Relaxed surfaces of LiO2NTi2 (P63/mmc)

Miller indices refer to the conventional cell with roughly a = 2.9 Å, c = 15.1 Å. A slab's termination, or an adsorbate's site, needn't be the most stable one. Unless it was free, the lattice is the bulk crystal's, which may come from another functional.

A (0001) slab (4 Li, 4 N, 8 O and 8 Ti atoms), relaxed in r2SCAN:
24
Lattice="2.9773 0 0 0 5.1568 0 0 0 29.3716" pbc="T T F"
Li 0 0.041 7.715
O 1.489 4.373 8.594
O 0 1.668 8.704
Ti 0 3.416 9.735
Ti 1.489 0.882 9.814
N 1.489 2.592 11.008
N 0 5.145 11.023
Ti 0 3.438 12.231
Ti 1.489 0.859 12.272
O 0 1.724 13.397
O 1.489 4.292 13.377
Li 1.489 2.583 14.677
Li 0 5.152 14.694
O 1.489 0.854 15.975
O 0 3.444 15.994
Ti 0 1.719 17.1
Ti 1.489 4.297 17.141
N 1.489 2.59 18.348
N 0 5.143 18.363
Ti 0 1.696 19.558
Ti 1.489 4.319 19.637
O 1.489 0.911 20.667
O 0 3.362 20.778
Li 1.489 2.537 21.657

A (0001) slab (2 Li, 2 N, 4 O and 4 Ti atoms), relaxed in r2SCAN with the first 4 atoms held:
12
Lattice="2.9773 0 0 -1.4886 2.5784 0 0 0 28.0723" pbc="T T F"
Ti 1.489 0.859 12.252
O 0 1.719 13.387
Li 0 0 14.686
O 1.489 0.859 15.985
Li 0 0 7.55
O 0 1.719 8.521
Ti 1.489 0.859 9.775
N 0 0 10.999
Ti 0 1.719 17.143
N 0 0 18.37
Ti 0 1.719 19.704
O 1.489 0.859 20.595
